Relaxed structures from a DFT study of Ti at the Σ3 (111)[1-10] symmetric tilt grain boundary (coherent twin) in fcc Ir

They can include metastable forms and reference structures, such as a clean host or a free molecule. Learned potentials proposed many of the starting structures, and made any amorphous part.

A bicrystal and its third vector (Ir143Ti), relaxed in r2SCAN:
144
Lattice="8.1564 -4.7091 0 8.1564 4.7091 0 0.0001 0 26.6402" pbc="T T T"
Ir 6.119 -3.533 0
Ir 8.838 -3.532 -0.002
Ir 2.04 -1.176 0
Ir 4.759 -1.177 0
Ir 7.48 -1.179 0
Ir 10.197 -1.179 -0.002
Ir 12.914 -1.178 0
Ir 3.399 1.177 -0.002
Ir 6.118 1.176 0
Ir 8.837 1.176 0
Ir 11.555 1.176 0
Ir 7.478 3.532 0
Ir 6.118 -1.962 2.227
Ir 8.838 -1.963 2.229
Ir 11.555 -1.963 2.229
Ir 2.04 0.393 2.229
Ir 4.762 0.39 2.231
Ir 7.477 0.392 2.227
Ir 10.197 0.395 2.231
Ir 12.916 0.392 2.227
Ir 15.632 0.39 2.231
Ir 6.119 2.747 2.227
Ir 8.838 2.746 2.227
Ir 11.555 2.746 2.227
Ir 4.759 -2.748 4.437
Ir 7.478 -2.748 4.433
Ir 10.197 -2.748 4.442
Ir 0.681 -0.392 4.433
Ir 3.4 -0.392 4.433
Ir 6.12 -0.394 4.44
Ir 8.838 -0.393 4.433
Ir 11.555 -0.393 4.433
Ir 14.273 -0.394 4.44
Ir 4.759 1.961 4.433
Ir 7.478 1.962 4.437
Ir 10.197 1.964 4.44
Ir 7.468 -1.172 6.641
Ir 12.926 -1.172 6.641
Ir 10.197 3.519 6.642
Ir 6.122 -3.53 6.662
Ir 8.84 -3.531 6.663
Ir 4.755 -1.176 6.662
Ir 10.197 -1.181 6.663
Ir 3.397 1.178 6.663
Ir 6.115 1.18 6.662
Ir 8.837 1.172 6.662
Ir 11.557 1.172 6.662
Ir 7.482 3.533 6.662
Ir 7.482 -4.315 8.89
Ir 6.12 -1.96 8.887
Ir 8.844 -1.967 8.891
Ir 11.55 -1.967 8.891
Ir 2.04 0.399 8.891
Ir 4.755 0.394 8.89
Ir 7.477 0.39 8.887
Ir 10.197 0.387 8.89
Ir 12.917 0.39 8.887
Ir 6.118 2.749 8.887
Ir 8.84 2.746 8.887
Ir 11.554 2.746 8.887
Ir 4.759 -2.748 11.091
Ir 7.503 -2.748 11.092
Ti 10.197 -2.748 11.129
Ir 0.694 -0.372 11.093
Ir 3.387 -0.372 11.092
Ir 6.119 -0.394 11.092
Ir 8.85 -0.415 11.093
Ir 11.544 -0.415 11.092
Ir 14.274 -0.394 11.092
Ir 4.734 1.962 11.093
Ir 7.478 1.961 11.091
Ir 10.197 1.962 11.092
Ir 6.118 -3.532 13.317
Ir 8.827 -3.539 13.313
Ir 2.041 -1.175 13.317
Ir 4.759 -1.179 13.317
Ir 7.481 -1.18 13.317
Ir 10.197 -1.166 13.313
Ir 12.913 -1.18 13.317
Ir 3.411 1.17 13.313
Ir 6.119 1.177 13.317
Ir 8.837 1.177 13.317
Ir 11.557 1.176 13.317
Ir 7.478 3.53 13.317
Ir 4.759 -2.748 15.549
Ir 10.197 -2.748 15.531
Ir 7.478 1.961 15.549
Ir 7.477 -2.742 15.551
Ir 3.396 -0.397 15.551
Ir 6.117 -0.393 15.551
Ir 8.832 -0.395 15.551
Ir 11.562 -0.395 15.551
Ir 14.276 -0.393 15.551
Ir 4.761 1.967 15.551
Ir 10.197 1.96 15.551
Ir 8.841 4.312 15.551
Ir 7.48 -4.316 17.757
Ir 6.118 -1.962 17.758
Ir 8.839 -1.964 17.753
Ir 11.555 -1.964 17.753
Ir 2.04 0.393 17.753
Ir 4.757 0.393 17.757
Ir 7.477 0.391 17.758
Ir 10.197 0.39 17.757
Ir 12.917 0.391 17.758
Ir 6.119 2.747 17.758
Ir 8.838 2.745 17.758
Ir 11.555 2.745 17.758
Ir 6.118 -3.532 19.98
Ir 8.837 -3.533 19.979
Ir 2.04 -1.178 19.981
Ir 4.759 -1.178 19.98
Ir 7.478 -1.178 19.981
Ir 10.197 -1.178 19.979
Ir 12.915 -1.178 19.981
Ir 3.4 1.176 19.979
Ir 6.119 1.177 19.98
Ir 8.837 1.177 19.98
Ir 11.556 1.177 19.98
Ir 7.478 3.531 19.98
Ir 4.759 -2.748 22.203
Ir 7.479 -2.747 22.204
Ir 10.197 -2.748 22.202
Ir 0.682 -0.393 22.204
Ir 3.398 -0.393 22.204
Ir 6.119 -0.393 22.202
Ir 8.837 -0.394 22.204
Ir 11.556 -0.394 22.204
Ir 14.275 -0.393 22.202
Ir 4.758 1.962 22.204
Ir 7.478 1.961 22.203
Ir 10.197 1.962 22.202
Ir 7.478 -4.317 24.41
Ir 3.4 -1.963 24.411
Ir 6.118 -1.963 24.411
Ir 8.837 -1.963 24.411
Ir 11.556 -1.963 24.411
Ir 2.04 0.392 24.411
Ir 4.759 0.392 24.41
Ir 7.478 0.392 24.411
Ir 10.197 0.392 24.41
Ir 12.915 0.392 24.411
Ir 6.119 2.746 24.411
Ir 8.837 2.746 24.411

A bicrystal and its third vector (Ir59Ti), relaxed in r2SCAN:
60
Lattice="4.0782 2.3546 -0.0002 -5.4376 4.7091 0.0001 -0.001 -0.0007 26.6447" pbc="T T T"
Ir -3.399 3.534 0.001
Ir -0.678 3.532 0.001
Ir 2.04 3.532 0.003
Ir -2.039 5.888 0.003
Ir -2.037 2.749 2.227
Ir 3.4 2.749 2.232
Ir 0.682 2.75 2.232
Ir -3.395 5.103 2.232
Ir -0.677 5.103 2.227
Ir -0.678 1.964 4.433
Ir 2.039 1.963 4.447
Ir -4.757 4.319 4.433
Ir -2.035 4.317 4.439
Ir 0.682 4.321 4.438
Ir -3.401 3.518 6.648
Ir -0.693 3.537 6.648
Ir 0.691 1.184 6.652
Ir 2.045 3.53 6.667
Ir -2.038 5.893 6.667
Ir -2.039 2.743 8.89
Ir 0.686 2.748 8.903
Ir 3.397 2.746 8.905
Ir -3.395 5.107 8.904
Ir -0.684 5.105 8.89
Ir -0.667 1.94 11.097
Ti 2.037 1.961 11.133
Ir -4.771 4.34 11.097
Ir -2.035 4.303 11.097
Ir 0.67 4.328 11.097
Ir 0.665 1.169 13.308
Ir -3.4 3.537 13.322
Ir -0.676 3.528 13.322
Ir 2.035 3.546 13.307
Ir -2.03 5.877 13.307
Ir 2.038 1.962 15.533
Ir -0.676 1.964 15.556
Ir -4.755 4.319 15.556
Ir -2.045 4.312 15.557
Ir 0.672 4.314 15.557
Ir -2.042 2.747 17.764
Ir 0.681 2.746 17.76
Ir 3.398 2.747 17.757
Ir -3.399 5.104 17.76
Ir -0.682 5.1 17.764
Ir 0.679 1.177 19.983
Ir -3.399 3.532 19.984
Ir -0.681 3.532 19.984
Ir 2.037 3.532 19.984
Ir -2.041 5.886 19.984
Ir -0.679 1.963 22.207
Ir 2.04 1.963 22.208
Ir -4.758 4.317 22.207
Ir -2.04 4.318 22.208
Ir 0.68 4.316 22.207
Ir -2.038 2.749 24.415
Ir 0.681 2.749 24.416
Ir 3.399 2.748 24.416
Ir -3.397 5.103 24.416
Ir -0.678 5.102 24.415
Ir 0.679 1.178 26.64

A bicrystal and its third vector (Ir35Ti), relaxed in r2SCAN:
36
Lattice="4.0782 -2.3546 0 4.0782 2.3546 0 -0.0001 0.0001 26.6402" pbc="T T T"
Ir 2.039 -1.174 0.001
Ir 4.758 -1.175 0.001
Ir 3.4 1.179 0.001
Ir 2.04 0.399 2.23
Ir 4.763 0.392 2.23
Ir 7.473 0.392 2.23
Ir 0.68 -0.391 4.427
Ir 3.399 -0.391 4.427
Ir 6.118 -0.391 4.459
Ir 4.762 -1.174 6.654
Ir 3.396 1.18 6.654
Ir 6.118 1.174 6.654
Ir 2.039 0.396 8.904
Ir 4.761 0.392 8.904
Ir 7.474 0.392 8.904
Ir 0.68 -0.391 11.092
Ir 3.398 -0.391 11.092
Ti 6.117 -0.391 11.139
Ir 2.039 -1.157 13.304
Ir 4.742 -1.184 13.304
Ir 3.414 1.17 13.304
Ir 6.117 -0.391 15.532
Ir 0.679 -0.391 15.556
Ir 3.398 -0.391 15.556
Ir 2.039 0.398 17.759
Ir 4.762 0.392 17.759
Ir 7.473 0.392 17.759
Ir 2.039 -1.175 19.981
Ir 4.757 -1.176 19.981
Ir 3.399 1.178 19.981
Ir 0.68 -0.391 22.204
Ir 3.399 -0.391 22.205
Ir 6.117 -0.391 22.201
Ir 3.399 -1.96 24.412
Ir 2.039 0.394 24.412
Ir 4.758 0.395 24.412
